Relaxed structures from a DFT study of C2H6 adsorbed on Si-terminated C54-TiSi2(111)

They can include metastable forms and reference structures, such as a clean host or a free molecule. Learned potentials proposed many of the starting structures, and made any amorphous part.

A slab (C2H6Si48Ti24), relaxed in rev-vdW-DF2 with the first 30 atoms held:
80
Lattice="11.8869 0 0 -3.2621 11.4608 0 0 0 25" pbc="T T F"
Si 0.07 2.651 6
Si 6.014 2.651 6
Si 2.945 6.471 6
Si 8.889 6.471 6
Si -0.123 10.292 6
Si 5.82 10.292 6
Si 3.042 1.896 6.934
Si 8.986 1.896 6.934
Si -0.026 5.716 6.934
Si 5.917 5.716 6.934
Si 2.849 9.536 6.934
Si 8.792 9.536 6.934
Ti 5.072 0.384 7.256
Ti 11.016 0.384 7.256
Ti 2.004 4.204 7.256
Ti 7.947 4.204 7.256
Ti -1.065 8.024 7.256
Ti 4.879 8.024 7.256
Ti -0.968 3.448 8.19
Ti 4.975 3.448 8.19
Ti 1.907 7.269 8.19
Ti 7.85 7.269 8.19
Ti -1.162 11.089 8.19
Ti 4.782 11.089 8.19
Si 1.062 1.936 8.512
Si 7.005 1.936 8.512
Si 3.937 5.757 8.512
Si 9.88 5.757 8.512
Si 0.868 9.577 8.512
Si 6.812 9.577 8.512
Si 3.997 1.211 9.459
Si 9.941 1.211 9.458
Si 0.929 5.031 9.458
Si 6.872 5.031 9.458
Si -2.139 8.852 9.458
Si 3.803 8.852 9.458
Si 2.92 3.452 9.735
Si 8.863 3.453 9.735
Si -0.148 7.273 9.735
Si 5.794 7.273 9.732
Si 2.727 11.094 9.736
Si 8.67 11.093 9.735
Si -0.049 2.703 10.539
Si 5.894 2.703 10.539
Si 2.826 6.523 10.537
Si 8.77 6.524 10.539
Si -0.243 10.343 10.539
Si 5.7 10.343 10.536
Ti 1.992 1.184 11.128
Ti 7.936 1.184 11.129
Ti -1.075 5.004 11.127
Ti 4.867 5.005 11.128
Ti 1.798 8.825 11.129
Ti 7.741 8.825 11.126
Ti 4.924 0.45 11.9
Ti 10.869 0.451 11.898
Ti 1.856 4.27 11.899
Ti 7.8 4.269 11.9
Ti -1.213 8.09 11.9
Ti 4.732 8.091 11.898
Si 6.688 6.572 12.246
Si 3.807 2.752 12.262
Si 9.751 2.752 12.262
Si 0.738 6.572 12.263
Si -2.332 10.392 12.264
Si 3.611 10.392 12.265
Si 0.2 2.607 12.898
Si 6.142 2.608 12.899
Si 3.074 6.426 12.896
Si 9.022 6.422 12.899
Si 0.003 10.248 12.898
Si 5.946 10.254 12.893
H 7.8 8.601 14.964
H 5.468 7.633 15.314
H 6.707 6.426 15.703
C 6.297 7.403 16.003
C 7.366 8.492 15.971
H 6.955 9.47 16.261
H 8.193 8.263 16.66
H 5.868 7.289 17.009

A slab (C2H6Si48Ti24), relaxed in rev-vdW-DF2 with the first 30 atoms held:
80
Lattice="11.8869 0 0 -3.2621 11.4608 0 0 0 25" pbc="T T F"
Si 0.07 2.651 6
Si 6.014 2.651 6
Si 2.945 6.471 6
Si 8.889 6.471 6
Si -0.123 10.292 6
Si 5.82 10.292 6
Si 3.042 1.896 6.934
Si 8.986 1.896 6.934
Si -0.026 5.716 6.934
Si 5.917 5.716 6.934
Si 2.849 9.536 6.934
Si 8.792 9.536 6.934
Ti 5.072 0.384 7.256
Ti 11.016 0.384 7.256
Ti 2.004 4.204 7.256
Ti 7.947 4.204 7.256
Ti -1.065 8.024 7.256
Ti 4.879 8.024 7.256
Ti -0.968 3.448 8.19
Ti 4.975 3.448 8.19
Ti 1.907 7.269 8.19
Ti 7.85 7.269 8.19
Ti -1.162 11.089 8.19
Ti 4.782 11.089 8.19
Si 1.062 1.936 8.512
Si 7.005 1.936 8.512
Si 3.937 5.757 8.512
Si 9.88 5.757 8.512
Si 0.868 9.577 8.512
Si 6.812 9.577 8.512
Si 3.997 1.211 9.458
Si 9.941 1.211 9.458
Si 0.929 5.032 9.457
Si 6.873 5.031 9.458
Si -2.141 8.853 9.458
Si 3.804 8.851 9.458
Si 2.92 3.453 9.735
Si 8.864 3.452 9.735
Si -0.149 7.273 9.731
Si 5.795 7.273 9.736
Si 2.727 11.093 9.735
Si 8.67 11.094 9.736
Si -0.049 2.702 10.539
Si 5.895 2.702 10.539
Si 2.828 6.524 10.54
Si 8.768 6.523 10.536
Si -0.243 10.343 10.538
Si 5.701 10.343 10.539
Ti 1.992 1.184 11.128
Ti 7.936 1.184 11.128
Ti -1.077 5.005 11.126
Ti 4.868 5.004 11.128
Ti 1.798 8.825 11.128
Ti 7.742 8.825 11.128
Ti 4.926 0.45 11.899
Ti 10.868 0.449 11.9
Ti 1.858 4.269 11.9
Ti 7.8 4.269 11.9
Ti -1.212 8.091 11.897
Ti 4.73 8.089 11.9
Si 0.745 6.572 12.24
Si 3.808 2.751 12.262
Si 9.752 2.752 12.264
Si 6.681 6.571 12.263
Si -2.33 10.392 12.264
Si 3.614 10.392 12.262
Si 0.201 2.606 12.898
Si 6.143 2.607 12.898
Si 3.075 6.423 12.901
Si 9.016 6.426 12.894
Si 0.006 10.248 12.896
Si 5.949 10.246 12.898
H -0.519 5.094 14.916
H -0.523 7.611 15.299
H 1.06 6.923 15.707
C -0.601 5.521 15.928
C -0.005 6.925 15.989
H 10.219 5.524 16.199
H -0.085 4.835 16.616
H -0.081 7.352 16.999

A slab (C2H6Si48Ti24), relaxed in rev-vdW-DF2 with the first 30 atoms held:
80
Lattice="11.8869 0 0 -3.2621 11.4608 0 0 0 25" pbc="T T F"
Si 0.07 2.651 6
Si 6.014 2.651 6
Si 2.945 6.471 6
Si 8.889 6.471 6
Si -0.123 10.292 6
Si 5.82 10.292 6
Si 3.042 1.896 6.934
Si 8.986 1.896 6.934
Si -0.026 5.716 6.934
Si 5.917 5.716 6.934
Si 2.849 9.536 6.934
Si 8.792 9.536 6.934
Ti 5.072 0.384 7.256
Ti 11.016 0.384 7.256
Ti 2.004 4.204 7.256
Ti 7.947 4.204 7.256
Ti -1.065 8.024 7.256
Ti 4.879 8.024 7.256
Ti -0.968 3.448 8.19
Ti 4.975 3.448 8.19
Ti 1.907 7.269 8.19
Ti 7.85 7.269 8.19
Ti -1.162 11.089 8.19
Ti 4.782 11.089 8.19
Si 1.062 1.936 8.512
Si 7.005 1.936 8.512
Si 3.937 5.757 8.512
Si 9.88 5.757 8.512
Si 0.868 9.577 8.512
Si 6.812 9.577 8.512
Si 3.998 1.211 9.458
Si 9.94 1.212 9.458
Si 0.929 5.031 9.458
Si 6.872 5.031 9.458
Si -2.14 8.852 9.457
Si 3.804 8.852 9.458
Si 2.92 3.453 9.735
Si 8.864 3.454 9.736
Si -0.148 7.273 9.735
Si 5.795 7.272 9.735
Si 2.726 11.093 9.736
Si 8.669 11.094 9.731
Si -0.05 2.703 10.538
Si 5.894 2.703 10.538
Si 2.826 6.523 10.539
Si 8.769 6.523 10.539
Si -0.241 10.345 10.54
Si 5.7 10.344 10.536
Ti 1.992 1.185 11.128
Ti 7.936 1.184 11.129
Ti -1.076 5.005 11.129
Ti 4.868 5.005 11.128
Ti 1.799 8.824 11.128
Ti 7.741 8.825 11.126
Ti 4.923 0.45 11.9
Ti 10.868 0.451 11.897
Ti 1.857 4.271 11.9
Ti 7.8 4.27 11.9
Ti -1.211 8.089 11.899
Ti 4.731 8.09 11.9
Si -2.324 10.393 12.241
Si 3.807 2.752 12.262
Si 9.75 2.752 12.264
Si 0.739 6.572 12.262
Si 6.683 6.573 12.264
Si 3.611 10.392 12.263
Si 0.199 2.609 12.896
Si 6.142 2.607 12.898
Si 3.074 6.428 12.898
Si 9.018 6.428 12.898
Si 0.006 10.244 12.901
Si 5.946 10.248 12.894
H 8.371 9.012 14.918
H 11.294 0.027 15.406
H -2.142 11.056 15.564
C 8.372 9.4 15.949
C 8.743 10.88 15.988
H 7.369 9.225 16.367
H 9.084 8.791 16.527
H -3.141 11.268 17.017

A slab (C2H6Si48Ti24), relaxed in rev-vdW-DF2 with the first 30 atoms held:
80
Lattice="11.8869 0 0 -3.2621 11.4608 0 0 0 25" pbc="T T F"
Si 0.07 2.651 6
Si 6.014 2.651 6
Si 2.945 6.471 6
Si 8.889 6.471 6
Si -0.123 10.292 6
Si 5.82 10.292 6
Si 3.042 1.896 6.934
Si 8.986 1.896 6.934
Si -0.026 5.716 6.934
Si 5.917 5.716 6.934
Si 2.849 9.536 6.934
Si 8.792 9.536 6.934
Ti 5.072 0.384 7.256
Ti 11.016 0.384 7.256
Ti 2.004 4.204 7.256
Ti 7.947 4.204 7.256
Ti -1.065 8.024 7.256
Ti 4.879 8.024 7.256
Ti -0.968 3.448 8.19
Ti 4.975 3.448 8.19
Ti 1.907 7.269 8.19
Ti 7.85 7.269 8.19
Ti -1.162 11.089 8.19
Ti 4.782 11.089 8.19
Si 1.062 1.936 8.512
Si 7.005 1.936 8.512
Si 3.937 5.757 8.512
Si 9.88 5.757 8.512
Si 0.868 9.577 8.512
Si 6.812 9.577 8.512
Si 3.997 1.212 9.458
Si 9.941 1.211 9.458
Si 0.929 5.031 9.458
Si 6.872 5.031 9.458
Si -2.14 8.851 9.458
Si 3.803 8.852 9.458
Si 2.92 3.453 9.736
Si 8.864 3.453 9.735
Si -0.148 7.272 9.735
Si 5.795 7.273 9.735
Si 2.726 11.094 9.732
Si 8.67 11.093 9.736
Si -0.049 2.703 10.538
Si 5.894 2.703 10.538
Si 2.825 6.523 10.539
Si 8.769 6.522 10.539
Si -0.244 10.344 10.534
Si 5.702 10.344 10.54
Ti 1.992 1.184 11.128
Ti 7.935 1.185 11.128
Ti -1.076 5.005 11.128
Ti 4.867 5.004 11.128
Ti 1.797 8.825 11.126
Ti 7.742 8.824 11.128
Ti 10.866 0.45 11.9
Ti 4.924 0.451 11.897
Ti 1.856 4.27 11.9
Ti 7.8 4.271 11.9
Ti -1.213 8.09 11.899
Ti 4.732 8.09 11.9
Si 3.617 10.392 12.246
Si 3.806 2.752 12.264
Si 9.75 2.752 12.263
Si 0.739 6.573 12.264
Si 6.682 6.572 12.263
Si -2.334 10.392 12.264
Si 0.198 2.606 12.898
Si 6.142 2.608 12.897
Si 3.075 6.427 12.898
Si 9.018 6.428 12.898
Si 0.001 10.249 12.892
Si 5.948 10.246 12.901
H 2.247 8.868 14.94
H 2.227 11.392 15.293
H 3.769 10.698 15.826
C 2.086 9.31 15.936
C 2.687 10.71 16.026
H 1 9.324 16.12
H 2.538 8.63 16.674
H 2.538 11.15 17.024

A slab (C2H6Si48Ti24), relaxed in rev-vdW-DF2 with the first 30 atoms held:
80
Lattice="11.8869 0 0 -3.2621 11.4608 0 0 0 25" pbc="T T F"
Si 0.07 2.651 6
Si 6.014 2.651 6
Si 2.945 6.471 6
Si 8.889 6.471 6
Si -0.123 10.292 6
Si 5.82 10.292 6
Si 3.042 1.896 6.934
Si 8.986 1.896 6.934
Si -0.026 5.716 6.934
Si 5.917 5.716 6.934
Si 2.849 9.536 6.934
Si 8.792 9.536 6.934
Ti 5.072 0.384 7.256
Ti 11.016 0.384 7.256
Ti 2.004 4.204 7.256
Ti 7.947 4.204 7.256
Ti -1.065 8.024 7.256
Ti 4.879 8.024 7.256
Ti -0.968 3.448 8.19
Ti 4.975 3.448 8.19
Ti 1.907 7.269 8.19
Ti 7.85 7.269 8.19
Ti -1.162 11.089 8.19
Ti 4.782 11.089 8.19
Si 1.062 1.936 8.512
Si 7.005 1.936 8.512
Si 3.937 5.757 8.512
Si 9.88 5.757 8.512
Si 0.868 9.577 8.512
Si 6.812 9.577 8.512
Si 3.997 1.211 9.458
Si 9.941 1.211 9.458
Si 0.928 5.032 9.458
Si 6.872 5.031 9.458
Si -2.14 8.851 9.459
Si 3.804 8.852 9.458
Si 2.919 3.453 9.733
Si 8.864 3.453 9.735
Si -0.148 7.274 9.736
Si 5.796 7.273 9.735
Si 2.726 11.093 9.735
Si 8.67 11.093 9.735
Si -0.049 2.703 10.537
Si 5.895 2.704 10.539
Si 2.825 6.523 10.535
Si 8.769 6.523 10.539
Si -0.243 10.343 10.539
Si 5.701 10.343 10.538
Ti 1.992 1.185 11.128
Ti 7.936 1.184 11.127
Ti -1.077 5.004 11.129
Ti 4.866 5.005 11.126
Ti 1.799 8.825 11.129
Ti 7.742 8.825 11.128
Ti 4.925 0.449 11.9
Ti 10.868 0.45 11.899
Ti 1.857 4.272 11.898
Ti 7.799 4.27 11.9
Ti -1.214 8.091 11.9
Ti 4.732 8.093 11.898
Si 3.813 2.753 12.248
Si 9.75 2.752 12.263
Si 0.735 6.572 12.265
Si 6.68 6.571 12.264
Si -2.33 10.393 12.262
Si 3.614 10.393 12.262
Si 0.199 2.607 12.896
Si 6.146 2.603 12.898
Si 3.07 6.436 12.893
Si 9.015 6.428 12.898
Si 0.005 10.249 12.899
Si 5.949 10.248 12.898
H 4.934 4.829 14.943
H 3.558 2.765 15.525
H 2.52 4.201 15.459
C 3.361 3.74 16
C 4.599 4.633 15.974
H 4.403 5.607 16.447
H 5.441 4.168 16.508
H 3.026 3.545 17.029
